Relaxed structures: Fm-3m Au(100) on P4/nmm Bi2OS2(001)

2 cells of Au(100) on 1 of Bi2OS2(001), with [010] along [100]; the film is strained by −3.9% and −3.9% in the plane and +5.8% along its normal. The learned potential PET-MAD placed the film on the substrate, for up to three pairs of terminations. DFT then relaxed up to 6 Å on each side of the interface, with the rest of the substrate held and the rest of the film rigid, and the same atoms of each slab alone.

The interface (Au12Bi8O4S8), relaxed in r2SCAN+rVV10:
32
Lattice="3.9508 0 0 0 3.9508 0 0 0 51.84" pbc="T T F"
S 0.004 1.98 6.774
Bi 1.967 0.002 7.117
S 1.976 0.002 9.602
Bi 0 1.975 10.937
O 0 0 12.192
O 1.975 1.975 12.192
Bi 1.975 0 13.447
S 0 1.975 14.798
Bi 0 1.975 17.302
S 1.975 0 17.663
S 0 1.975 20.641
Bi 1.975 0 21.002
S 1.975 0 23.506
Bi 0 1.975 24.857
O 0 0 26.112
O 1.975 1.975 26.112
Bi 1.975 0 27.367
S 0.002 1.974 28.706
Bi 0.006 1.968 31.235
S 1.983 3.943 31.543
Au 1.987 3.945 34.136
Au 0.011 1.969 34.241
Au 1.989 1.97 36.382
Au 0.014 3.945 36.382
Au 0.018 1.967 38.623
Au 1.993 3.943 38.583
Au 1.994 1.965 40.808
Au 0.019 3.94 40.808
Au 0.013 1.958 42.998
Au 1.989 3.933 42.998
Au 1.989 1.958 45.193
Au 0.014 3.934 45.193

The strained slab of Fm-3m Au(100) alone (Au12), relaxed in r2SCAN+rVV10:
12
Lattice="3.9508 0 0 0 3.9508 0 0 0 24" pbc="T T F"
Au 0.024 1.961 6.481
Au 2 3.936 6.481
Au 2 1.961 8.654
Au 0.024 3.937 8.654
Au 0.025 1.962 10.883
Au 2 3.937 10.883
Au 2.001 1.962 13.086
Au 0.025 3.937 13.086
Au 0.02 1.955 15.277
Au 1.995 3.93 15.277
Au 1.996 1.955 17.471
Au 0.021 3.93 17.471
